Relaxed structures: Pnma GeSe(100) on P21/m Bi2In4S9(001)

5 cells of GeSe(100) on 2 of Bi2In4S9(001), with [010] along [010]; the film is strained by +3.7% and −2.6% in the plane and +0.2% along its normal. The learned potential PET-MAD placed the film on the substrate, for up to three pairs of terminations. DFT then relaxed up to 6 Å on each side of the interface, with the rest of the substrate held and the rest of the film rigid, and the same atoms of each slab alone.

The interface (16 Bi, 50 Ge, 32 In, 72 S and 50 Se atoms), relaxed in r2SCAN+rVV10:
220
Lattice="3.9248 0 0 0 22.2539 0 0 0 71.68" pbc="T T F"
S 2.253 0.038 6.644
S 2.253 11.165 6.644
In 1.527 2.415 7.09
S 3.44 3.932 7.067
In 1.527 13.542 7.09
S 3.44 15.059 7.067
In 0.333 10.594 8.293
In 0.333 21.721 8.293
S 0.827 8.088 8.403
S 0.827 19.215 8.403
S 0.979 1.736 9.436
S 0.979 12.863 9.436
In 3.086 3.481 9.912
In 3.086 14.608 9.912
Bi 2.799 7.756 10.246
Bi 2.799 18.883 10.246
S 2.897 10.298 10.478
S 2.897 21.425 10.478
S 1.104 5.033 10.603
S 1.104 16.16 10.603
S 2.944 2.372 12.219
S 2.944 13.499 12.219
S 0.981 8.262 12.561
S 0.981 19.389 12.561
Bi 0.981 10.908 12.737
Bi 0.981 22.035 12.737
In 0.981 3.937 13.042
In 0.981 15.064 13.042
S 2.944 5.41 14.066
S 2.944 16.537 14.066
In 2.944 7.962 14.454
S 2.944 10.596 14.538
In 2.944 19.089 14.454
S 2.944 21.723 14.538
S 0.981 2.639 15.391
S 0.981 13.766 15.391
S 0.981 7.976 16.061
S 0.981 19.103 16.061
In 2.944 3.929 16.18
In 2.944 15.056 16.18
Bi 0.981 10.96 17.934
Bi 0.981 22.087 17.934
S 2.944 1.674 18.279
S 2.944 5.205 18.264
In 0.981 6.854 18.306
S 2.944 12.801 18.279
S 2.944 16.332 18.264
In 0.981 17.981 18.306
S 2.944 8.853 18.656
S 2.944 19.98 18.656
S 0.981 10.969 20.522
S 0.981 22.096 20.522
In 2.944 1.841 20.872
S 0.981 3.49 20.914
S 0.981 7.021 20.899
In 2.944 12.968 20.872
S 0.981 14.617 20.914
S 0.981 18.148 20.899
Bi 2.944 8.862 21.245
Bi 2.944 19.989 21.245
In 0.981 4.766 22.999
In 0.981 15.893 22.999
S 2.944 0.719 23.118
S 2.944 11.846 23.118
S 2.944 6.057 23.788
S 2.944 17.184 23.788
S 0.981 9.226 24.641
S 0.981 20.353 24.641
In 0.981 0.733 24.724
In 0.981 11.86 24.724
S 0.981 3.285 25.112
S 0.981 14.412 25.112
In 2.944 4.758 26.136
In 2.944 15.885 26.136
Bi 2.944 8.914 26.442
Bi 2.944 20.041 26.442
S 2.944 0.433 26.617
S 2.944 11.56 26.617
S 0.981 6.324 26.959
S 0.981 17.451 26.959
S 2.944 3.588 28.418
S 2.944 14.714 28.418
S 0.981 9.478 28.76
S 0.981 20.605 28.76
Bi 0.981 0.997 28.935
Bi 0.981 12.124 28.935
In 0.981 5.153 29.24
In 0.981 16.28 29.24
S 2.944 6.626 30.265
S 2.944 17.753 30.265
S 2.944 0.685 30.736
In 2.944 9.178 30.652
S 2.944 11.812 30.736
In 2.944 20.305 30.652
S 0.981 3.854 31.589
S 0.981 14.982 31.589
S 0.981 9.192 32.259
S 0.981 20.319 32.259
In 2.944 5.145 32.378
In 2.944 16.272 32.378
Bi 1.009 12.171 34.151
Bi 0.904 1.038 34.257
S 2.891 2.923 34.393
S 2.973 14.031 34.371
S 3.011 6.423 34.473
In 1.05 8.069 34.513
S 2.925 17.531 34.475
In 0.96 19.172 34.496
S 2.952 10.112 34.803
S 2.855 21.249 34.82
In 3.403 3.461 36.808
S 0.966 12.264 36.784
S 0.796 1.156 36.894
In 3.239 14.328 36.88
S 1.016 8.234 37.102
S 0.883 19.343 37.062
Bi 3.04 10.05 37.378
Bi 2.928 21.181 37.391
S 1.443 4.709 37.529
S 1.292 15.724 37.496
Se 3.229 13.572 40.105
Ge 1.271 15.35 40.132
Ge 1.313 6.115 40.226
Ge 1.252 10.651 40.333
Ge 1.319 1.861 40.351
Ge 1.298 19.503 40.372
Se 3.285 0.14 40.532
Se 3.26 17.817 40.504
Se 3.274 4.454 40.571
Se 3.222 8.964 40.559
Ge 3.225 13.149 42.643
Se 1.267 11.394 42.67
Se 1.311 2.31 42.832
Se 1.285 6.715 42.795
Se 1.303 20.073 42.826
Se 1.286 15.569 42.911
Ge 3.266 21.76 43.028
Ge 3.271 4.006 43.068
Ge 3.238 8.364 43.076
Ge 3.247 17.231 43.062
Ge 1.327 0.57 45.77
Ge 1.327 5.021 45.77
Ge 1.327 9.472 45.77
Ge 1.327 13.922 45.77
Ge 1.327 18.373 45.77
Se 3.286 2.239 46.023
Se 3.286 6.69 46.023
Se 3.286 11.14 46.023
Se 3.286 15.591 46.023
Se 3.286 20.042 46.023
Se 1.325 0.014 48.265
Se 1.325 4.464 48.265
Se 1.325 8.915 48.265
Se 1.325 13.366 48.265
Se 1.325 17.817 48.265
Ge 3.286 2.793 48.517
Ge 3.286 7.244 48.517
Ge 3.286 11.694 48.517
Ge 3.286 16.145 48.517
Ge 3.286 20.596 48.517
Ge 1.321 1.755 51.236
Ge 1.321 6.206 51.236
Ge 1.321 10.657 51.236
Ge 1.321 15.108 51.236
Ge 1.321 19.558 51.236
Se 3.288 0.088 51.49
Se 3.288 4.538 51.49
Se 3.288 8.989 51.49
Se 3.288 13.44 51.49
Se 3.288 17.891 51.49
Se 1.325 2.314 53.727
Se 1.325 6.764 53.727
Se 1.325 11.215 53.727
Se 1.325 15.666 53.727
Se 1.325 20.117 53.727
Ge 3.288 3.984 53.979
Ge 3.288 8.435 53.979
Ge 3.288 12.886 53.979
Ge 3.288 17.336 53.979
Ge 3.288 21.787 53.979
Ge 1.327 0.57 56.699
Ge 1.327 5.021 56.699
Ge 1.327 9.472 56.699
Ge 1.327 13.922 56.699
Ge 1.327 18.373 56.699
Se 3.286 2.239 56.951
Se 3.286 6.69 56.951
Se 3.286 11.14 56.951
Se 3.286 15.591 56.951
Se 3.286 20.042 56.951
Se 1.325 0.014 59.194
Se 1.325 4.464 59.194
Se 1.325 8.915 59.194
Se 1.325 13.366 59.194
Se 1.325 17.817 59.194
Ge 3.286 2.793 59.445
Ge 3.286 7.244 59.445
Ge 3.286 11.694 59.445
Ge 3.286 16.145 59.445
Ge 3.286 20.596 59.445
Ge 1.284 1.76 62.303
Ge 1.284 6.211 62.303
Ge 1.284 10.662 62.303
Ge 1.284 15.113 62.303
Ge 1.284 19.563 62.303
Se 3.252 0.067 62.479
Se 3.252 4.518 62.479
Se 3.252 8.969 62.479
Se 3.252 13.42 62.479
Se 3.252 17.871 62.479
Se 1.289 2.302 64.769
Se 1.289 6.752 64.769
Se 1.289 11.203 64.769
Se 1.289 15.654 64.769
Se 1.289 20.105 64.769
Ge 3.25 3.998 64.945
Ge 3.25 8.449 64.945
Ge 3.25 12.9 64.945
Ge 3.25 17.351 64.945
Ge 3.25 21.802 64.945

The strained slab of Pnma GeSe(100) alone (50 Ge and 50 Se atoms), relaxed in r2SCAN+rVV10:
100
Lattice="3.9248 0 0 0 22.2539 0 0 0 38.4" pbc="T T F"
Ge 1.258 1.862 6.896
Ge 1.258 6.314 6.898
Ge 1.257 10.764 6.897
Ge 1.256 15.215 6.898
Ge 1.257 19.666 6.896
Se 3.22 0.163 7.063
Se 3.22 4.615 7.064
Se 3.22 9.065 7.064
Se 3.219 13.516 7.064
Se 3.219 17.967 7.065
Se 1.26 2.385 9.359
Se 1.26 6.835 9.361
Se 1.259 11.287 9.36
Se 1.259 15.737 9.361
Se 1.259 20.189 9.359
Ge 3.22 4.083 9.545
Ge 3.22 8.533 9.546
Ge 3.22 12.984 9.546
Ge 3.22 17.435 9.546
Ge 3.22 21.887 9.545
Ge 1.345 0.646 12.367
Ge 1.345 5.097 12.367
Ge 1.345 9.548 12.367
Ge 1.345 13.998 12.367
Ge 1.345 18.449 12.367
Se 3.303 2.315 12.62
Se 3.303 6.766 12.62
Se 3.303 11.216 12.62
Se 3.303 15.667 12.62
Se 3.303 20.118 12.62
Se 1.342 0.09 14.863
Se 1.342 4.54 14.863
Se 1.342 8.991 14.863
Se 1.342 13.442 14.863
Se 1.342 17.893 14.863
Ge 3.303 2.869 15.114
Ge 3.303 7.32 15.114
Ge 3.303 11.771 15.114
Ge 3.303 16.221 15.114
Ge 3.303 20.672 15.114
Ge 1.338 1.831 17.834
Ge 1.338 6.282 17.834
Ge 1.338 10.733 17.834
Ge 1.338 15.184 17.834
Ge 1.338 19.634 17.834
Se 3.305 0.164 18.087
Se 3.305 4.614 18.087
Se 3.305 9.065 18.087
Se 3.305 13.516 18.087
Se 3.305 17.967 18.087
Se 1.342 2.39 20.324
Se 1.342 6.84 20.324
Se 1.342 11.291 20.324
Se 1.342 15.742 20.324
Se 1.342 20.193 20.324
Ge 3.305 4.06 20.576
Ge 3.305 8.511 20.576
Ge 3.305 12.962 20.576
Ge 3.305 17.412 20.576
Ge 3.305 21.863 20.576
Ge 1.345 0.646 23.296
Ge 1.345 5.097 23.296
Ge 1.345 9.548 23.296
Ge 1.345 13.998 23.296
Ge 1.345 18.449 23.296
Se 3.303 2.315 23.548
Se 3.303 6.766 23.548
Se 3.303 11.216 23.548
Se 3.303 15.667 23.548
Se 3.303 20.118 23.548
Se 1.342 0.09 25.791
Se 1.342 4.54 25.791
Se 1.342 8.991 25.791
Se 1.342 13.442 25.791
Se 1.342 17.893 25.791
Ge 3.303 2.869 26.043
Ge 3.303 7.32 26.043
Ge 3.303 11.771 26.043
Ge 3.303 16.221 26.043
Ge 3.303 20.672 26.043
Ge 1.301 1.836 28.9
Ge 1.301 6.287 28.9
Ge 1.301 10.738 28.9
Ge 1.301 15.189 28.9
Ge 1.301 19.639 28.9
Se 3.269 0.143 29.076
Se 3.269 4.594 29.076
Se 3.269 9.045 29.076
Se 3.269 13.496 29.076
Se 3.269 17.947 29.076
Se 1.306 2.378 31.366
Se 1.306 6.828 31.366
Se 1.306 11.279 31.366
Se 1.306 15.73 31.366
Se 1.306 20.181 31.366
Ge 3.267 4.074 31.543
Ge 3.267 8.525 31.543
Ge 3.267 12.976 31.543
Ge 3.267 17.427 31.543
Ge 3.267 21.878 31.543

The interface (16 Bi, 50 Ge, 32 In, 72 S and 50 Se atoms), relaxed in r2SCAN+rVV10:
220
Lattice="3.9248 0 0 0 22.2539 0 0 0 71.68" pbc="T T F"
S 2.934 2.212 6.666
S 2.934 13.339 6.666
S 0.987 8.761 7.181
S 0.987 19.887 7.181
In 0.974 3.622 7.548
In 0.974 14.749 7.548
S 2.939 5.414 7.964
S 2.939 16.541 7.964
Bi 0.988 0.069 8.081
Bi 0.988 11.196 8.081
In 2.947 7.975 8.781
In 2.947 19.102 8.781
S 2.95 10.498 9.74
S 2.95 21.625 9.74
S 0.979 2.996 10.024
S 0.979 14.123 10.024
S 0.984 7.207 10.33
S 0.984 18.334 10.33
In 2.941 4.548 10.409
In 2.941 15.675 10.409
Bi 0.981 10.96 12.455
Bi 0.981 22.087 12.455
S 2.944 1.674 12.8
S 2.944 5.205 12.785
In 0.981 6.854 12.828
S 2.944 12.801 12.8
S 2.944 16.332 12.785
In 0.981 17.981 12.828
S 2.944 8.853 13.177
S 2.944 19.98 13.177
S 0.981 10.969 15.043
S 0.981 22.096 15.043
In 2.944 1.841 15.393
S 0.981 3.49 15.435
S 0.981 7.021 15.42
In 2.944 12.968 15.393
S 0.981 14.617 15.435
S 0.981 18.148 15.42
Bi 2.944 8.862 15.766
Bi 2.944 19.989 15.766
In 0.981 4.766 17.52
In 0.981 15.893 17.52
S 2.944 0.719 17.639
S 2.944 11.846 17.639
S 2.944 6.057 18.309
S 2.944 17.184 18.309
In 0.981 0.733 19.245
S 0.981 9.226 19.162
In 0.981 11.86 19.245
S 0.981 20.353 19.162
S 0.981 3.285 19.633
S 0.981 14.412 19.633
In 2.944 4.758 20.657
In 2.944 15.885 20.657
Bi 2.944 8.914 20.963
Bi 2.944 20.041 20.963
S 2.944 0.433 21.138
S 2.944 11.56 21.138
S 0.981 6.324 21.48
S 0.981 17.451 21.48
S 2.944 3.588 22.939
S 2.944 14.714 22.939
S 0.981 9.478 23.281
S 0.981 20.605 23.281
Bi 0.981 0.997 23.456
Bi 0.981 12.124 23.456
In 0.981 5.153 23.761
In 0.981 16.28 23.761
S 2.944 6.626 24.786
S 2.944 17.753 24.786
In 2.944 9.178 25.173
In 2.944 20.305 25.173
S 2.944 0.685 25.257
S 2.944 11.812 25.257
S 0.981 3.854 26.11
S 0.981 14.982 26.11
S 0.981 9.192 26.78
S 0.981 20.319 26.78
In 2.944 5.145 26.899
In 2.944 16.272 26.899
Bi 0.981 1.049 28.653
Bi 0.981 12.175 28.653
S 2.944 2.89 28.998
S 2.944 6.421 28.984
In 0.981 8.07 29.026
S 2.944 14.017 28.998
S 2.944 17.548 28.984
In 0.981 19.197 29.026
S 2.944 10.069 29.376
S 2.944 21.196 29.376
S 0.981 1.058 31.242
S 0.981 12.185 31.242
In 2.944 3.057 31.591
S 0.981 4.706 31.634
S 0.981 8.237 31.619
In 2.944 14.184 31.591
S 0.981 15.833 31.634
S 0.981 19.364 31.619
Bi 2.944 10.078 31.964
Bi 2.944 21.205 31.964
In 0.99 5.3 34.033
In 0.995 16.526 34.015
S 2.951 2.775 34.126
S 2.942 13.841 34.087
S 2.952 6.862 34.407
S 2.957 18.011 34.522
S 0.982 10.512 34.618
S 0.996 21.692 34.657
In 0.978 13.026 35.592
In 0.993 1.913 35.681
Bi 2.941 9.792 36.28
Bi 2.957 20.922 36.323
S 0.991 4.478 36.54
S 0.991 15.559 36.472
In 2.954 6.229 36.886
In 2.958 17.211 37.039
S 2.936 12.244 37.185
S 2.959 1.133 37.264
S 1 18.911 37.497
S 0.993 7.761 37.593
Se 2.987 16.837 39.986
Ge 1.042 13.67 40.13
Ge 1.022 18.627 40.209
Ge 1.029 0.466 40.259
Ge 1.038 4.923 40.325
Se 3.003 3.219 40.445
Ge 1.037 9.329 40.368
Se 2.994 20.985 40.417
Se 3.002 7.65 40.612
Se 3.008 12.031 40.566
Se 1.033 14.501 42.503
Ge 2.995 16.197 42.534
Se 1.04 0.954 42.737
Se 1.043 5.399 42.801
Ge 3.013 2.651 42.939
Se 1.046 9.913 42.852
Se 1.035 18.727 42.867
Ge 3.009 20.411 42.99
Ge 3.015 7.092 43.079
Ge 3.02 11.599 43.067
Ge 0.918 3.679 45.764
Ge 0.918 8.129 45.764
Ge 0.918 12.58 45.764
Ge 0.918 17.031 45.764
Ge 0.918 21.482 45.764
Se 2.877 0.897 46.016
Se 2.877 5.348 46.016
Se 2.877 9.798 46.016
Se 2.877 14.249 46.016
Se 2.877 18.7 46.016
Se 0.916 3.122 48.259
Se 0.916 7.573 48.259
Se 0.916 12.024 48.259
Se 0.916 16.474 48.259
Se 0.916 20.925 48.259
Ge 2.877 1.451 48.511
Ge 2.877 5.902 48.511
Ge 2.877 10.352 48.511
Ge 2.877 14.803 48.511
Ge 2.877 19.254 48.511
Ge 0.911 0.413 51.23
Ge 0.911 4.864 51.23
Ge 0.911 9.315 51.23
Ge 0.911 13.765 51.23
Ge 0.911 18.216 51.23
Se 2.878 3.196 51.483
Se 2.878 7.647 51.483
Se 2.878 12.098 51.483
Se 2.878 16.549 51.483
Se 2.878 20.999 51.483
Se 0.915 0.971 53.72
Se 0.915 5.422 53.72
Se 0.915 9.873 53.72
Se 0.915 14.324 53.72
Se 0.915 18.775 53.72
Ge 2.879 2.642 53.973
Ge 2.879 7.093 53.973
Ge 2.879 11.543 53.973
Ge 2.879 15.994 53.973
Ge 2.879 20.445 53.973
Ge 0.918 3.679 56.692
Ge 0.918 8.129 56.692
Ge 0.918 12.58 56.692
Ge 0.918 17.031 56.692
Ge 0.918 21.482 56.692
Se 2.877 0.897 56.945
Se 2.877 5.348 56.945
Se 2.877 9.798 56.945
Se 2.877 14.249 56.945
Se 2.877 18.7 56.945
Se 0.916 3.122 59.187
Se 0.916 7.573 59.187
Se 0.916 12.024 59.187
Se 0.916 16.474 59.187
Se 0.916 20.925 59.187
Ge 2.877 1.451 59.439
Ge 2.877 5.902 59.439
Ge 2.877 10.352 59.439
Ge 2.877 14.803 59.439
Ge 2.877 19.254 59.439
Ge 0.875 0.418 62.296
Ge 0.875 4.869 62.296
Ge 0.875 9.32 62.296
Ge 0.875 13.77 62.296
Ge 0.875 18.221 62.296
Se 2.843 3.176 62.472
Se 2.843 7.627 62.472
Se 2.843 12.078 62.472
Se 2.843 16.528 62.472
Se 2.843 20.979 62.472
Se 0.88 0.959 64.763
Se 0.88 5.41 64.763
Se 0.88 9.861 64.763
Se 0.88 14.312 64.763
Se 0.88 18.763 64.763
Ge 2.841 2.656 64.939
Ge 2.841 7.107 64.939
Ge 2.841 11.558 64.939
Ge 2.841 16.009 64.939
Ge 2.841 20.459 64.939

The interface (16 Bi, 50 Ge, 32 In, 72 S and 50 Se atoms), relaxed in r2SCAN+rVV10:
220
Lattice="3.9248 0 0 0 22.2539 0 0 0 80.64" pbc="T T F"
Bi 0.971 10.991 8.409
Bi 0.971 22.118 8.409
S 2.934 1.51 8.771
S 2.934 12.637 8.771
S 0.973 10.216 10.774
S 0.973 21.343 10.774
In 2.935 0.742 11.675
S 0.974 2.454 11.697
In 2.935 11.869 11.675
S 0.974 13.581 11.697
S 2.941 10.638 13.834
S 2.941 21.765 13.834
In 0.979 3.542 13.867
In 0.979 14.668 13.867
S 2.941 4.879 14.532
S 2.941 16.006 14.532
S 0.98 8.017 15.448
S 0.98 19.144 15.448
In 0.979 10.613 15.461
In 0.979 21.739 15.461
S 0.981 2.069 15.895
S 0.981 13.196 15.895
In 2.944 3.542 16.919
In 2.944 14.669 16.919
Bi 2.944 7.698 17.225
Bi 2.944 18.825 17.225
S 2.944 10.344 17.4
S 2.944 21.471 17.4
S 0.981 5.108 17.742
S 0.981 16.235 17.742
S 2.944 2.372 19.2
S 2.944 13.499 19.2
S 0.981 8.262 19.543
S 0.981 19.389 19.543
Bi 0.981 10.908 19.718
Bi 0.981 22.035 19.718
In 0.981 3.937 20.023
In 0.981 15.064 20.023
S 2.944 5.41 21.047
S 2.944 16.537 21.047
In 2.944 7.962 21.435
In 2.944 19.089 21.435
S 2.944 10.596 21.519
S 2.944 21.723 21.519
S 0.981 2.639 22.372
S 0.981 13.766 22.372
S 0.981 7.976 23.042
S 0.981 19.103 23.042
In 2.944 3.929 23.161
In 2.944 15.056 23.161
Bi 0.981 10.96 24.915
Bi 0.981 22.087 24.915
S 2.944 5.205 25.245
S 2.944 16.332 25.245
S 2.944 1.674 25.26
In 0.981 6.854 25.287
S 2.944 12.801 25.26
In 0.981 17.981 25.287
S 2.944 8.853 25.637
S 2.944 19.98 25.637
S 0.981 10.969 27.503
S 0.981 22.096 27.503
In 2.944 1.841 27.853
S 0.981 3.49 27.895
S 0.981 7.021 27.88
In 2.944 12.968 27.853
S 0.981 14.617 27.895
S 0.981 18.148 27.88
Bi 2.944 8.862 28.226
Bi 2.944 19.989 28.226
In 0.981 4.766 29.98
In 0.981 15.893 29.98
S 2.944 0.719 30.099
S 2.944 11.846 30.099
S 2.944 6.057 30.769
S 2.944 17.184 30.769
S 0.981 9.226 31.622
S 0.981 20.353 31.622
In 0.981 0.733 31.706
In 0.981 11.86 31.706
S 0.981 3.285 32.093
S 0.981 14.412 32.093
In 2.944 4.758 33.117
In 2.944 15.885 33.117
Bi 2.944 8.914 33.423
Bi 2.944 20.041 33.423
S 2.944 0.433 33.598
S 2.944 11.56 33.598
S 0.981 6.324 33.94
S 0.981 17.451 33.94
S 2.944 3.588 35.399
S 2.944 14.714 35.399
S 0.981 9.478 35.741
S 0.981 20.605 35.741
Bi 0.981 0.997 35.916
Bi 0.981 12.124 35.916
In 0.981 5.153 36.221
In 0.981 16.28 36.221
S 2.943 6.679 37.208
S 2.943 17.825 37.163
In 2.941 20.382 37.628
S 2.943 0.709 37.69
In 2.94 9.247 37.698
S 2.943 11.836 37.699
S 0.978 3.797 38.56
S 0.979 15.122 38.709
In 2.94 5.143 39.188
S 0.978 20.298 39.241
In 2.941 16.51 39.293
S 0.976 9.234 39.361
S 2.933 6.152 41.386
In 0.969 7.867 41.418
S 2.937 17.562 41.521
In 0.973 19.274 41.475
S 2.932 21.033 42.147
S 2.927 9.313 42.595
S 0.957 6.573 44.429
S 0.967 19 44.545
Bi 2.929 20.729 44.61
Bi 2.92 8.22 44.865
Ge 0.934 4.756 47.439
Ge 0.933 0.153 47.554
Ge 0.931 13.605 47.606
Ge 0.934 17.956 47.553
Se 2.895 1.845 47.673
Ge 0.935 9.161 47.684
Se 2.896 6.421 47.796
Se 2.896 10.839 47.834
Se 2.893 15.293 47.787
Se 2.896 19.653 47.809
Se 0.931 4.125 49.928
Se 0.931 21.912 50.015
Se 0.932 8.569 50.113
Se 0.93 13.078 50.085
Se 0.929 17.505 50.097
Ge 2.894 2.441 50.157
Ge 2.895 6.87 50.297
Ge 2.893 11.403 50.319
Ge 2.892 15.828 50.289
Ge 2.895 20.219 50.275
Ge 0.932 1.458 53.013
Ge 0.932 5.909 53.013
Ge 0.932 10.359 53.013
Ge 0.932 14.81 53.013
Ge 0.932 19.261 53.013
Se 2.891 4.24 53.266
Se 2.891 8.691 53.266
Se 2.891 13.141 53.266
Se 2.891 17.592 53.266
Se 2.891 22.043 53.266
Se 0.93 2.014 55.508
Se 0.93 6.465 55.508
Se 0.93 10.916 55.508
Se 0.93 15.366 55.508
Se 0.93 19.817 55.508
Ge 2.891 3.686 55.76
Ge 2.891 8.136 55.76
Ge 2.891 12.587 55.76
Ge 2.891 17.038 55.76
Ge 2.891 21.489 55.76
Ge 0.926 0.272 58.479
Ge 0.926 4.723 58.479
Ge 0.926 9.174 58.479
Ge 0.926 13.625 58.479
Ge 0.926 18.076 58.479
Se 2.893 1.94 58.733
Se 2.893 6.391 58.733
Se 2.893 10.842 58.733
Se 2.893 15.292 58.733
Se 2.893 19.743 58.733
Se 0.93 4.165 60.97
Se 0.93 8.616 60.97
Se 0.93 13.066 60.97
Se 0.93 17.517 60.97
Se 0.93 21.968 60.97
Ge 2.893 2.494 61.222
Ge 2.893 6.945 61.222
Ge 2.893 11.396 61.222
Ge 2.893 15.847 61.222
Ge 2.893 20.298 61.222
Ge 0.932 1.458 63.942
Ge 0.932 5.909 63.942
Ge 0.932 10.359 63.942
Ge 0.932 14.81 63.942
Ge 0.932 19.261 63.942
Se 2.891 4.24 64.194
Se 2.891 8.691 64.194
Se 2.891 13.141 64.194
Se 2.891 17.592 64.194
Se 2.891 22.043 64.194
Se 0.93 2.014 66.437
Se 0.93 6.465 66.437
Se 0.93 10.916 66.437
Se 0.93 15.366 66.437
Se 0.93 19.817 66.437
Ge 2.891 3.686 66.688
Ge 2.891 8.136 66.688
Ge 2.891 12.587 66.688
Ge 2.891 17.038 66.688
Ge 2.891 21.489 66.688
Ge 0.889 0.267 69.546
Ge 0.889 4.718 69.546
Ge 0.889 9.169 69.546
Ge 0.889 13.62 69.546
Ge 0.889 18.071 69.546
Se 2.857 1.96 69.722
Se 2.857 6.411 69.722
Se 2.857 10.862 69.722
Se 2.857 15.313 69.722
Se 2.857 19.763 69.722
Se 0.894 4.177 72.012
Se 0.894 8.628 72.012
Se 0.894 13.078 72.012
Se 0.894 17.529 72.012
Se 0.894 21.98 72.012
Ge 2.855 2.48 72.189
Ge 2.855 6.931 72.189
Ge 2.855 11.382 72.189
Ge 2.855 15.832 72.189
Ge 2.855 20.283 72.189
